Relaxed structures from a DFT study of these cases:
- Mo(CO)6 adsorbed on a full inhibitor layer of 1-octanethiol (bound by OctSH + OH* → C8H17S* + H2O; 4.5 per nm²) on amorphous Al2O3 with 7.2 OH per nm²
- the reaction [C8H17S]* + Mo(CO)6 → [C8H17S]Mo(CO)5* + CO at a full inhibitor layer of 1-octanethiol (bound by OctSH + OH* → C8H17S* + H2O; 4.5 per nm²) on amorphous Al2O3 with 7.2 OH per nm²
- the reaction Mo(CO)6 → Mo(CO)5* + CO at a full inhibitor layer of 1-octanethiol (bound by OctSH + OH* → C8H17S* + H2O; 4.5 per nm²) on amorphous Al2O3 with 7.2 OH per nm²
- Mo(CO)6 adsorbed on a full inhibitor layer of 1-octanethiol (bound by OctSH + OH* → C8H17S* + H2O; 4.5 per nm²), less one molecule per cell, on amorphous Al2O3 with 7.2 OH per nm²
- the reaction [C8H17S]* + Mo(CO)6 → [C8H17S]Mo(CO)5* + CO at a full inhibitor layer of 1-octanethiol (bound by OctSH + OH* → C8H17S* + H2O; 4.5 per nm²), less one molecule per cell, on amorphous Al2O3 with 7.2 OH per nm²
- the reaction Mo(CO)6 → Mo(CO)5* + CO at a full inhibitor layer of 1-octanethiol (bound by OctSH + OH* → C8H17S* + H2O; 4.5 per nm²), less one molecule per cell, on amorphous Al2O3 with 7.2 OH per nm²

They can include metastable forms and reference structures, such as a clean host or a free molecule. Learned potentials proposed many of the starting structures, and made any amorphous part.

A slab (Al36C46H94MoO62S5), relaxed in r2SCAN+rVV10 with the first 52 atoms held:
244
Lattice="10.3634 0 0 -0.0736 10.699 0 0 0 37.5" pbc="T T F"
H 0.559 4.656 6
H 9.607 0.713 6.199
H 5.632 10.403 6.731
O 0.467 5.129 6.829
O 9.748 10.666 6.761
H 9.216 6.821 7.071
O 5.081 10.394 7.52
H 5.85 3.325 7.611
H 1.074 0.032 7.696
O 8.667 6.339 7.703
O 9.895 2.857 7.856
O 7.309 9.059 7.923
O 7.394 1.112 8.008
O 5.21 2.731 8.013
O 2.407 3.369 8.13
Al 9.449 4.684 8.081
Al 1.776 5.05 8.104
O 2.843 6.349 8.106
Al 8.641 10.293 8.097
O 1.708 0.529 8.281
Al 1.059 2.227 8.485
Al 5.694 1.061 8.626
O 7.882 4.029 8.639
O 9.609 8.793 8.656
Al 8.473 2.212 8.85
Al 5.698 9.097 8.78
Al 8.071 7.672 8.858
O 3.776 9.044 9.201
Al 3.864 3.176 9.336
O 0.419 4.942 9.326
O 9.387 0.712 9.424
Al 3.141 7.388 9.432
O 4.031 1.361 9.509
O 6.329 7.542 9.528
Al 2.936 10.63 9.5
O 5.972 10.427 9.972
Al 6.879 4.149 10.114
O 0.801 2.328 10.245
O 5.134 4.168 10.174
Al 10.305 8.272 10.16
O 1.593 7.613 10.329
O 9.011 7.104 10.36
O 7.605 2.534 10.503
O 2.728 4.054 10.619
Al 0.226 0.58 10.739
O 4.096 6.629 10.674
Al 0.954 4.024 10.782
O 1.936 10.629 10.955
O 7.274 5.504 11.122
Al 5.875 6.843 11.183
O 9.971 9.604 11.252
Al 4.009 4.947 11.604
Al 8.893 5.907 11.685
Al 5.875 10.148 11.651
O 10.04 4.524 11.907
Al 8.062 1.874 12.086
Al 1.996 7.25 12.068
O 9.738 1.271 12.227
O 6.398 8.498 12.164
O 6.836 0.685 12.528
O 2.464 5.626 12.58
O 5.24 5.972 12.63
O 0.341 7.45 12.715
Al 2.576 10.43 12.678
O 4.431 10.565 12.656
O 4.523 3.598 12.785
Al 10.11 9.116 12.903
O 2.822 8.541 12.994
O 7.721 3.207 13.188
O 2.361 1.439 13.383
O 8.607 5.923 13.437
O 0.921 10.222 13.522
Al 0.419 1.246 13.736
Al 6.08 3.478 13.758
Al 9.475 4.307 13.804
Al 3.584 2.57 13.854
Al 7.061 8.539 13.877
Al 5.636 0.407 14.019
O 8.826 8.569 13.952
O 0.102 2.902 14.263
Al 2.164 5.34 14.306
Al 5.181 6.202 14.346
Al 9.756 6.936 14.435
O 5.204 2.025 14.512
O 0.47 5.49 14.584
O 6.891 10.149 14.702
Al 2.996 8.218 14.752
O 2.784 3.778 14.898
O 6.083 4.788 14.947
O 3.465 6.498 14.878
O 6.131 7.51 14.862
O 9.608 0.829 15.129
O 8.629 4.042 15.527
H 2.22 3.44 15.681
H 2.14 0.238 15.847
S 0.98 8.295 15.779
S 4.217 9.831 15.774
Al 8.248 10.533 15.791
Al 9.538 2.554 15.863
Al 7.502 5.309 15.961
O 8.677 6.673 15.956
H 8.506 7.565 16.37
C 2.998 0.209 16.515
H 3.45 1.197 16.551
O 8.56 9.135 16.764
H 0.899 6.241 17.034
S 1.068 2.719 17.167
S 7.704 1.467 17.271
O 4.26 3.098 17.337
C 1.217 7.257 17.28
H 6.585 7.965 17.323
H 2.289 7.232 17.499
H 8.526 9.273 17.712
S 6.197 5.727 17.862
C 2.498 10.443 17.905
H 2.652 9.365 17.995
H 1.42 10.614 17.978
C 6.629 7.455 18.283
H 9.828 1.155 18.385
C 4.562 3.494 18.368
H 9.765 7.502 18.398
H 0.431 8.913 18.401
H 0.808 4.713 18.512
C 0.438 7.825 18.464
C 8.794 1.136 18.73
C 1.243 3.735 18.688
C 8.719 4.657 18.66
H 7.659 7.462 18.651
H 2.32 3.886 18.779
H 4.324 0.322 19.039
H 3.033 1.512 19.02
H 5.709 9.22 19.022
C 3.236 0.439 19.082
H 4.685 7.82 19.164
H 8.63 2.059 19.278
O 9.088 5.494 19.332
C 5.72 8.155 19.29
H 9.099 9.802 19.41
H 7.453 10.352 19.695
C 8.492 10.669 19.692
H 1.2 6.324 19.8
C 1.059 7.406 19.784
H 2.064 7.83 19.829
H 9.996 2.999 19.893
H 1.106 2.083 20.05
C 0.712 3.1 19.96
Mo 5.58 4.241 19.987
C 6.232 2.352 20.144
H 1.526 10.576 20.351
C 2.623 10.6 20.402
O 6.257 1.243 20.462
C 4.253 5.68 20.474
H 2.933 9.558 20.518
C 6.178 8.007 20.735
H 7.198 8.395 20.824
O 3.422 6.278 20.991
H 6.248 6.949 20.983
H 9.67 7.339 21.045
C 0.286 7.832 21.027
H 0.091 8.909 20.98
C 8.988 0.434 21.101
H 0.59 4.896 21.131
H 10.081 0.414 21.181
H 8.716 1.488 21.204
C 1.021 3.895 21.221
H 2.1 4.031 21.33
C 7.056 4.828 21.252
H 2.726 1.715 21.545
H 4.238 8.43 21.541
C 3.127 0.701 21.622
H 4.214 0.811 21.616
C 4.732 3.618 21.631
H 5.337 9.783 21.577
C 5.276 8.703 21.741
O 7.898 5.06 21.998
H 7.215 10.409 22.18
H 1.322 6.47 22.336
C 1.046 7.527 22.314
H 1.994 8.073 22.299
H 8.606 9.349 22.296
C 8.301 10.401 22.284
H 9.731 3.159 22.382
H 0.824 2.202 22.54
C 0.457 3.232 22.472
O 4.287 3.408 22.675
C 2.704 0.088 22.952
H 3.047 9.777 23.033
H 1.539 10.662 22.972
H 5.438 6.209 23.059
C 5.593 8.365 23.198
H 6.676 8.379 23.352
H 3.952 7.008 23.529
C 8.747 0.363 23.607
H 8.452 1.42 23.572
H 9.733 7.285 23.65
C 0.303 7.864 23.597
H 0.007 8.919 23.592
H 9.838 0.367 23.726
H 0.381 4.982 23.715
C 5.039 7.027 23.672
C 0.805 3.973 23.755
H 1.894 4.098 23.815
H 5.188 9.151 23.847
H 4.232 1.052 24.114
H 2.714 1.907 24.098
C 3.147 0.905 24.16
H 6.943 10.44 24.723
H 1.502 6.561 24.816
C 1.148 7.596 24.837
H 2.046 8.221 24.79
C 8.034 10.407 24.824
H 8.301 9.342 24.852
H 0.564 2.205 24.963
C 0.303 3.269 25.011
H 9.571 3.308 25.038
H 5.13 4.592 25.056
C 5.36 6.749 25.135
H 6.448 6.734 25.269
H 1.699 0.059 25.54
C 2.773 0.263 25.488
H 3.668 5.454 25.521
C 4.756 5.442 25.631
H 3.218 10.009 25.628
H 4.992 7.583 25.745
C 8.504 0.358 26.141
H 8.233 1.419 26.118
C 0.404 7.861 26.137
H 9.596 0.333 26.244
H 9.88 7.227 26.215
H 0.069 8.9 26.193
H 3.03 0.908 26.331
H 1.962 3.782 26.267
C 0.868 3.857 26.297
H 0.638 4.928 26.341
H 4.983 5.266 26.684
H 1.031 7.667 27.009
H 6.693 10.438 27.277
C 7.782 10.382 27.342
H 8.054 9.325 27.389
H 0.588 2.103 27.54
C 0.341 3.168 27.548
H 9.617 3.252 27.613
H 8.16 0.149 28.28
H 0.764 3.603 28.455

A slab (Al36C45H94MoO61S5), relaxed in r2SCAN+rVV10 with the first 52 atoms held:
242
Lattice="10.3634 0 0 -0.0736 10.699 0 0 0 37.5" pbc="T T F"
H 0.559 4.656 6
H 9.607 0.713 6.199
H 5.632 10.403 6.731
O 0.467 5.129 6.829
O 9.748 10.666 6.761
H 9.216 6.821 7.071
O 5.081 10.394 7.52
H 5.85 3.325 7.611
H 1.074 0.032 7.696
O 8.667 6.339 7.703
O 9.895 2.857 7.856
O 7.309 9.059 7.923
O 7.394 1.112 8.008
O 5.21 2.731 8.013
O 2.407 3.369 8.13
Al 9.449 4.684 8.081
Al 1.776 5.05 8.104
O 2.843 6.349 8.106
Al 8.641 10.293 8.097
O 1.708 0.529 8.281
Al 1.059 2.227 8.485
Al 5.694 1.061 8.626
O 7.882 4.029 8.639
O 9.609 8.793 8.656
Al 8.473 2.212 8.85
Al 5.698 9.097 8.78
Al 8.071 7.672 8.858
O 3.776 9.044 9.201
Al 3.864 3.176 9.336
O 0.419 4.942 9.326
O 9.387 0.712 9.424
Al 3.141 7.388 9.432
O 4.031 1.361 9.509
O 6.329 7.542 9.528
Al 2.936 10.63 9.5
O 5.972 10.427 9.972
Al 6.879 4.149 10.114
O 0.801 2.328 10.245
O 5.134 4.168 10.174
Al 10.305 8.272 10.16
O 1.593 7.613 10.329
O 9.011 7.104 10.36
O 7.605 2.534 10.503
O 2.728 4.054 10.619
Al 0.226 0.58 10.739
O 4.096 6.629 10.674
Al 0.954 4.024 10.782
O 1.936 10.629 10.955
O 7.274 5.504 11.122
Al 5.875 6.843 11.183
O 9.971 9.604 11.252
Al 4.009 4.947 11.604
Al 8.896 5.895 11.671
Al 5.864 10.155 11.651
O 10.037 4.508 11.898
Al 8.05 1.883 12.093
Al 1.995 7.255 12.069
O 9.726 1.269 12.227
O 6.381 8.511 12.161
O 6.824 0.693 12.531
O 2.462 5.63 12.577
O 5.253 5.964 12.638
O 0.343 7.449 12.717
Al 2.569 10.434 12.684
O 4.421 10.581 12.659
O 4.518 3.616 12.807
Al 10.098 9.112 12.899
O 2.823 8.546 12.997
O 7.704 3.213 13.203
O 2.358 1.437 13.393
O 8.593 5.89 13.409
O 0.909 10.216 13.531
Al 0.406 1.238 13.734
Al 6.073 3.524 13.796
Al 9.462 4.287 13.798
Al 3.57 2.582 13.868
O 8.791 8.54 13.892
Al 7.03 8.583 13.887
Al 5.617 0.446 14.013
O 0.117 2.896 14.255
Al 2.144 5.345 14.299
Al 5.179 6.226 14.351
Al 9.708 6.917 14.395
O 5.197 2.058 14.538
O 0.444 5.486 14.57
Al 3.026 8.226 14.75
O 6.859 10.199 14.73
O 5.995 7.626 14.841
O 2.771 3.791 14.904
O 3.451 6.495 14.88
O 6.091 4.838 15.02
O 9.595 0.832 15.134
O 8.648 3.999 15.54
H 2.222 3.483 15.71
S 0.992 8.212 15.803
S 4.16 9.883 15.785
Al 8.181 10.621 15.828
H 2.067 0.261 15.877
Al 9.603 2.546 15.881
O 8.577 6.676 15.875
Al 7.537 5.221 16.073
H 8.365 7.556 16.284
C 2.916 0.21 16.557
H 3.354 1.204 16.648
O 8.545 9.161 16.685
H 9.504 9.06 16.751
H 1.205 6.067 16.901
S 1.071 2.812 17.209
C 1.27 7.1 17.246
H 6.411 7.577 17.268
S 7.931 1.528 17.444
O 4.131 3.34 17.424
H 2.29 7.284 17.592
H 9.884 0.189 17.866
C 2.414 10.374 17.923
H 2.6 9.299 17.974
H 1.333 10.502 18.005
H 9.741 6.742 18.211
S 7.016 5.465 18.29
C 6.762 7.321 18.269
H 10.271 8.409 18.302
C 0.257 7.375 18.357
H 7.756 7.744 18.397
C 9.23 0.747 18.531
C 4.524 3.625 18.462
H 0.209 4.706 18.456
C 0.943 3.929 18.67
H 1.929 4.398 18.717
H 9.811 1.589 18.876
H 5.706 8.982 18.976
H 4.226 0.213 19.079
C 3.141 0.34 19.121
H 2.945 1.417 19.086
H 4.825 7.494 19.204
C 5.824 7.934 19.29
H 7.685 10.249 19.593
C 0.84 7.179 19.745
H 9.332 9.695 19.73
C 8.709 10.596 19.716
H 1.444 6.273 19.775
H 1.536 7.997 19.948
H 1.003 2.205 19.963
C 6.18 2.195 20.015
C 0.629 3.232 19.994
O 6.161 1.05 20.141
H 9.906 3.173 20.115
Mo 5.624 4.129 20.111
H 1.428 10.44 20.382
C 2.528 10.455 20.422
H 2.837 9.408 20.493
C 4.339 5.613 20.617
H 9.338 7.828 20.617
C 6.313 7.912 20.733
C 10.146 7.124 20.843
H 7.307 8.365 20.779
H 9.672 6.136 20.851
C 8.973 0.635 21.042
H 8.528 1.634 20.976
O 3.476 6.239 21.047
H 6.442 6.881 21.066
H 10.045 0.803 21.193
H 2.32 3.819 21.175
C 1.231 3.909 21.223
H 1.013 4.976 21.22
C 7.103 4.561 21.432
H 4.347 8.384 21.472
H 5.459 9.726 21.461
H 2.688 1.525 21.63
C 3.05 0.494 21.671
H 4.141 0.562 21.679
C 4.774 3.394 21.709
C 5.384 8.658 21.682
O 7.925 4.722 22.215
C 0.367 7.458 22.211
H 0.628 8.523 22.22
H 7.252 10.529 22.155
H 1.317 6.926 22.344
H 8.73 9.599 22.305
C 8.337 10.622 22.26
C 0.709 3.317 22.525
H 9.983 3.427 22.549
H 0.899 2.238 22.55
O 4.411 3.054 22.751
H 2.82 9.483 22.97
H 1.41 10.521 22.99
C 2.508 10.536 22.964
H 5.446 6.246 23.054
H 8.828 7.583 23.233
C 5.666 8.398 23.161
H 6.747 8.425 23.339
C 9.824 7.149 23.394
H 8.451 1.699 23.481
H 9.664 6.068 23.461
C 8.732 0.641 23.565
H 4.007 7.095 23.574
H 9.817 0.634 23.726
H 1.204 5.042 23.723
C 5.1 7.081 23.676
H 2.375 3.749 23.823
C 1.301 3.951 23.778
H 5.245 9.212 23.762
C 3.104 0.521 24.221
H 4.198 0.572 24.172
H 2.764 1.56 24.24
H 6.953 0.149 24.667
C 0.038 7.661 24.707
H 0.124 8.753 24.659
C 8.038 0.034 24.776
H 1.064 7.286 24.815
H 8.151 9.652 24.801
C 0.629 3.446 25.047
H 9.931 3.73 25.032
H 0.64 2.348 25.052
H 4.982 4.679 25.07
C 5.469 6.793 25.125
H 6.554 6.658 25.198
H 2.94 9.471 25.504
C 2.602 10.512 25.498
H 3.671 5.704 25.642
H 1.512 10.501 25.594
C 4.755 5.564 25.67
H 5.228 7.668 25.741
C 9.58 7.26 25.924
H 8.568 7.668 25.868
H 9.49 6.172 25.993
C 8.48 0.644 26.099
H 8.357 1.733 26.057
H 9.554 0.468 26.233
H 2.324 3.636 26.348
C 1.275 3.952 26.329
H 1.289 5.048 26.32
H 3.081 0.303 26.386
H 5.037 5.353 26.703
H 10.032 7.617 26.852
H 6.644 0.285 27.192
C 7.714 0.082 27.288
H 7.764 9.697 27.355
H 0.562 2.363 27.619
C 0.561 3.456 27.579
H 9.882 3.783 27.59
H 8.053 0.516 28.23
H 1.036 3.824 28.489

A slab (Al36C38H78MoO63S4), relaxed in r2SCAN+rVV10 with the first 52 atoms held:
220
Lattice="10.3634 0 0 -0.0736 10.699 0 0 0 35" pbc="T T F"
H 0.559 4.656 6
H 9.607 0.713 6.199
H 5.632 10.403 6.731
O 0.467 5.129 6.829
O 9.748 10.666 6.761
H 9.216 6.821 7.071
O 5.081 10.394 7.52
H 5.85 3.325 7.611
H 1.074 0.032 7.696
O 8.667 6.339 7.703
O 9.895 2.857 7.856
O 7.309 9.059 7.923
O 7.394 1.112 8.008
O 5.21 2.731 8.013
O 2.407 3.369 8.13
Al 9.449 4.684 8.081
Al 1.776 5.05 8.104
O 2.843 6.349 8.106
Al 8.641 10.293 8.097
O 1.708 0.529 8.281
Al 1.059 2.227 8.485
Al 5.694 1.061 8.626
O 7.882 4.029 8.639
O 9.609 8.793 8.656
Al 8.473 2.212 8.85
Al 5.698 9.097 8.78
Al 8.071 7.672 8.858
O 3.776 9.044 9.201
Al 3.864 3.176 9.336
O 0.419 4.942 9.326
O 9.387 0.712 9.424
Al 3.141 7.388 9.432
O 4.031 1.361 9.509
O 6.329 7.542 9.528
Al 2.936 10.63 9.5
O 5.972 10.427 9.972
Al 6.879 4.149 10.114
O 0.801 2.328 10.245
O 5.134 4.168 10.174
Al 10.305 8.272 10.16
O 1.593 7.613 10.329
O 9.011 7.104 10.36
O 7.605 2.534 10.503
O 2.728 4.054 10.619
Al 0.226 0.58 10.739
O 4.096 6.629 10.674
Al 0.954 4.024 10.781
O 1.936 10.629 10.955
O 7.274 5.504 11.122
Al 5.875 6.843 11.183
O 9.971 9.604 11.252
Al 4.009 4.947 11.604
Al 8.889 5.927 11.696
Al 5.901 10.115 11.658
O 10.046 4.552 11.902
Al 1.995 7.23 12.044
Al 8.06 1.865 12.089
O 9.743 1.282 12.208
O 6.42 8.473 12.215
O 6.892 0.61 12.569
O 2.486 5.619 12.582
O 5.222 6.008 12.644
O 0.34 7.459 12.682
Al 2.578 10.447 12.661
O 4.448 10.54 12.66
O 4.51 3.606 12.798
Al 10.142 9.14 12.903
O 2.772 8.548 12.957
O 7.692 3.191 13.166
O 2.375 1.461 13.343
O 8.65 5.982 13.457
O 0.933 10.261 13.526
Al 0.428 1.282 13.707
Al 6.078 3.467 13.765
Al 9.548 4.37 13.799
Al 3.602 2.551 13.867
Al 7.124 8.484 13.928
Al 5.665 0.372 14.017
O 8.885 8.634 13.996
O 0.154 2.944 14.218
Al 2.228 5.306 14.309
Al 5.179 6.206 14.369
Al 9.89 6.985 14.432
O 5.218 1.989 14.492
O 0.544 5.507 14.533
Al 2.719 8.213 14.709
O 6.827 10.061 14.82
O 6.045 4.762 14.928
O 3.437 6.571 14.882
O 6.4 7.288 14.931
O 9.552 0.906 15.049
O 2.821 3.75 14.959
O 1.005 8.026 15.263
O 8.667 4.135 15.453
S 3.775 9.978 15.606
H 2.219 3.415 15.699
Al 9.543 2.62 15.802
Al 7.527 5.506 15.801
Al 8.269 10.578 15.785
H 0.635 8.703 15.853
O 8.899 6.734 15.961
H 8.741 7.588 16.415
H 1.377 5.643 16.744
O 8.965 9.283 16.742
S 7.643 1.586 17.181
H 4.481 8.273 17.161
C 4.417 9.362 17.219
S 0.895 2.78 17.304
H 5.436 9.751 17.289
H 9.1 9.44 17.679
C 1.461 5.495 17.822
S 6.565 5.476 17.84
H 6.887 7.877 17.82
H 3.621 1.248 17.881
H 9.859 4.639 17.986
H 2.503 5.235 18.047
H 1.615 7.628 18.001
H 2.496 9.675 18.133
C 0.53 4.355 18.199
H 0.009 6.996 18.303
C 3.552 9.843 18.371
C 1.074 6.812 18.497
C 6.987 7.094 18.577
C 3.844 0.604 18.739
C 8.294 0.937 18.789
H 9.386 1.007 18.769
H 7.922 10.587 18.844
H 8.03 7.092 18.917
H 4.907 0.755 18.966
H 3.771 9.212 19.24
H 8.245 3.647 19.269
H 0.602 4.119 19.262
H 5.021 7.302 19.397
H 3.223 3.151 19.619
H 1.938 0.99 19.656
C 6.058 7.371 19.747
H 6.113 9.527 19.68
C 3 1.032 19.931
H 6.63 1.76 19.862
C 7.716 1.685 19.978
C 1.348 6.893 19.993
H 1.196 9.047 20.074
C 8.303 3.068 20.196
H 2.43 6.823 20.165
C 3.336 2.428 20.437
C 6.289 8.723 20.407
H 9.363 2.966 20.456
H 0.901 6.035 20.51
H 6.171 6.574 20.49
H 10.084 8.198 20.508
C 0.814 8.176 20.623
H 4.396 2.463 20.723
H 7.34 8.817 20.711
H 3.138 0.312 20.75
H 7.894 1.072 20.871
H 6.564 4.078 20.941
H 8.332 5.8 20.86
H 1.435 2.945 21.312
C 7.574 3.832 21.292
H 4.338 8.854 21.29
H 2.981 4.941 21.492
H 5.579 0.381 21.566
C 2.484 2.854 21.625
C 5.384 8.936 21.612
C 8.286 5.11 21.713
H 9.329 4.878 21.967
C 1.162 8.313 22.099
H 7.443 3.186 22.171
H 2.252 8.333 22.22
C 2.941 4.162 22.261
H 5.537 8.12 22.329
C 5.585 10.274 22.306
H 0.976 10.45 22.3
H 2.498 2.061 22.386
H 8.2 7.803 22.441
H 9.843 9.576 22.548
H 3.968 4.044 22.625
H 0.824 7.415 22.629
H 6.553 5.932 22.702
H 6.606 10.33 22.708
C 0.556 9.546 22.759
C 7.623 5.788 22.904
H 3.566 10.469 23.004
H 1.017 4.774 23.054
O 9.627 1.985 23.164
H 4.805 1.968 23.34
C 8.254 7.116 23.293
C 2.041 4.609 23.404
C 4.581 10.526 23.419
H 9.321 6.958 23.484
H 7.671 5.108 23.761
H 2.388 5.539 23.859
C 4.835 1.177 24.099
C 9.34 2.276 24.23
H 2.002 3.848 24.19
H 4.647 9.727 24.169
C 0.78 9.571 24.266
H 6.549 7.944 24.354
H 5.837 1.222 24.542
C 7.613 7.755 24.515
H 1.845 9.563 24.508
H 2.778 1.397 24.726
H 0.328 8.696 24.741
H 0.344 10.462 24.725
H 8.085 8.707 24.765
C 3.78 1.437 25.163
H 7.699 7.105 25.39
O 6.008 4.003 25.521
H 3.899 2.414 25.631
C 7.041 3.557 25.709
O 10.227 5.644 25.74
H 3.818 0.679 25.949
C 9.754 4.617 25.89
Mo 8.885 2.773 26.178
C 8.001 0.941 26.454
O 7.422 10.628 26.615
C 0.313 1.994 26.815
O 1.284 1.557 27.225
C 8.506 3.261 28.133
O 8.305 3.527 29.224

A slab (Al36C38H78MoO63S4), relaxed in r2SCAN+rVV10 with the first 52 atoms held:
220
Lattice="10.3634 0 0 -0.0736 10.699 0 0 0 35" pbc="T T F"
H 0.559 4.656 6
H 9.607 0.713 6.199
H 5.632 10.403 6.731
O 0.467 5.129 6.829
O 9.748 10.666 6.761
H 9.216 6.821 7.071
O 5.081 10.394 7.52
H 5.85 3.325 7.611
H 1.074 0.032 7.696
O 8.667 6.339 7.703
O 9.895 2.857 7.856
O 7.309 9.059 7.923
O 7.394 1.112 8.008
O 5.21 2.731 8.013
O 2.407 3.369 8.13
Al 9.449 4.684 8.081
Al 1.776 5.05 8.104
O 2.843 6.349 8.106
Al 8.641 10.293 8.097
O 1.708 0.529 8.281
Al 1.059 2.227 8.485
Al 5.694 1.061 8.626
O 7.882 4.029 8.639
O 9.609 8.793 8.656
Al 8.473 2.212 8.85
Al 5.698 9.097 8.78
Al 8.071 7.672 8.858
O 3.776 9.044 9.201
Al 3.864 3.176 9.336
O 0.419 4.942 9.326
O 9.387 0.712 9.424
Al 3.141 7.388 9.432
O 4.031 1.361 9.509
O 6.329 7.542 9.528
Al 2.936 10.63 9.5
O 5.972 10.427 9.972
Al 6.879 4.149 10.114
O 0.801 2.328 10.245
O 5.134 4.168 10.174
Al 10.305 8.272 10.16
O 1.593 7.613 10.329
O 9.011 7.104 10.36
O 7.605 2.534 10.503
O 2.728 4.054 10.619
Al 0.226 0.58 10.739
O 4.096 6.629 10.674
Al 0.954 4.024 10.781
O 1.936 10.629 10.955
O 7.274 5.504 11.122
Al 5.875 6.843 11.183
O 9.971 9.604 11.252
Al 4.009 4.947 11.604
Al 8.892 5.928 11.697
Al 5.9 10.12 11.655
O 10.044 4.547 11.903
Al 1.986 7.223 12.044
Al 8.063 1.869 12.089
O 9.743 1.277 12.213
O 6.423 8.481 12.206
O 6.884 0.625 12.562
O 2.475 5.611 12.583
O 5.221 6.005 12.645
O 0.328 7.447 12.679
Al 2.58 10.437 12.659
O 4.446 10.545 12.653
O 4.516 3.608 12.796
Al 10.136 9.129 12.904
O 2.769 8.538 12.954
O 7.703 3.198 13.173
O 2.378 1.451 13.35
O 8.643 5.97 13.456
O 0.934 10.249 13.523
Al 0.436 1.272 13.708
Al 6.082 3.481 13.766
Al 9.522 4.353 13.796
Al 3.604 2.551 13.861
Al 7.108 8.505 13.927
Al 5.66 0.383 14.012
O 8.876 8.623 14
O 0.143 2.935 14.212
Al 2.209 5.297 14.31
Al 5.176 6.222 14.37
Al 9.862 6.974 14.44
O 5.222 2 14.495
O 0.529 5.502 14.562
Al 2.719 8.201 14.706
O 6.842 10.097 14.811
O 2.81 3.74 14.949
O 6.064 4.782 14.933
O 3.419 6.553 14.886
O 6.313 7.372 14.929
O 9.585 0.879 15.071
O 0.992 8.029 15.256
O 8.675 4.104 15.473
S 3.813 9.946 15.601
H 2.206 3.367 15.678
Al 9.567 2.594 15.81
H 0.638 8.738 15.815
Al 8.27 10.581 15.797
Al 7.532 5.426 15.881
O 8.843 6.715 15.968
H 8.677 7.569 16.423
O 8.895 9.259 16.766
H 0.274 5.105 16.958
H 4.57 8.166 17.055
C 4.592 9.256 17.123
H 5.639 9.565 17.078
S 7.69 1.61 17.195
S 0.942 2.794 17.279
H 2.797 5.005 17.459
H 1.644 7.182 17.54
H 9.034 9.411 17.703
H 4.129 1.169 17.779
C 0.709 4.553 17.792
S 6.489 5.406 17.876
H 6.886 7.788 18.053
C 2.028 5.177 18.222
H 2.805 9.67 18.219
C 3.884 9.791 18.349
C 1.911 6.678 18.477
H -0.011 4.557 18.611
C 4.281 0.541 18.666
H 9.477 1.03 18.73
C 6.966 6.943 18.744
C 8.386 0.993 18.795
H 2.9 7.053 18.763
H 5.348 0.62 18.909
H 7.989 10.652 18.893
H 0.815 9.165 19.046
H 2.391 4.678 19.125
H 8.008 6.88 19.073
H 10.251 6.827 19.218
H 4.159 9.164 19.203
H 4.025 3.116 19.433
H 8.367 3.772 19.357
H 2.393 1.134 19.489
C 0.903 7.067 19.555
H 5.009 7.138 19.592
C 3.44 1.079 19.813
H 6.789 1.895 19.896
C 6.048 7.161 19.94
C 0.985 8.54 19.935
H 6.297 9.299 19.938
C 7.871 1.773 19.993
C 8.501 3.137 20.241
C 3.896 2.447 20.293
H 2.008 8.764 20.259
H 9.58 3.019 20.407
H 1.078 6.458 20.451
H 6.149 6.32 20.634
H 0.151 0.39 20.742
H 3.467 0.371 20.652
C 6.323 8.473 20.663
H 9.355 8.856 20.69
H 4.888 2.36 20.753
H 1.961 3.221 20.831
H 8.032 1.146 20.879
H 3.648 5.088 20.986
C 0.027 8.953 21.041
H 8.491 5.832 21.091
H 7.34 8.461 21.069
H 6.795 3.996 21.208
C 2.946 3.08 21.298
C 7.848 3.803 21.449
H 4.317 8.772 21.4
C 0.266 10.37 21.549
H 5.765 0.199 21.646
C 3.457 4.412 21.829
C 5.343 8.785 21.79
H 1.325 10.482 21.801
C 8.5 5.101 21.909
H 0.128 8.251 21.876
H 2.784 2.39 22.138
H 9.557 4.915 22.139
H 7.843 3.095 22.29
H 4.427 4.259 22.315
H 1.517 5.236 22.353
C 5.623 10.138 22.435
H 5.387 7.99 22.546
H 8.717 10.589 22.553
C 9.855 0.018 22.764
C 2.497 5.068 22.808
H 8.404 7.735 22.829
H 6.753 5.864 22.913
H 6.607 10.11 22.918
H 3.591 10.586 22.972
H 10.007 1.053 23.082
C 7.814 5.691 23.137
H 2.876 6.034 23.141
H 5.036 1.979 23.235
C 4.578 10.577 23.45
C 8.436 6.992 23.631
O 1.983 8.557 23.641
H 10.025 10.066 23.608
H 2.346 4.437 23.689
H 9.5 6.824 23.841
H 7.83 4.952 23.948
C 4.928 1.252 24.048
H 4.516 9.835 24.256
H 2.862 1.745 24.489
H 5.89 1.235 24.572
H 6.694 7.764 24.663
C 2.232 8.102 24.659
C 7.748 7.553 24.868
C 3.829 1.705 25
O 4.865 5.368 25.216
H 8.21 8.485 25.202
H 4.033 2.697 25.407
C 4.059 6.041 25.663
H 7.785 6.842 25.698
H 3.728 1.015 25.841
O 0.372 5.071 25.859
C 1.176 5.85 26.084
Mo 2.618 7.259 26.487
C 4.076 8.655 26.88
O 4.894 9.418 27.104
C 1.193 8.489 27.309
O 0.399 9.176 27.756
C 2.939 6.397 28.325
O 3.113 5.915 29.344
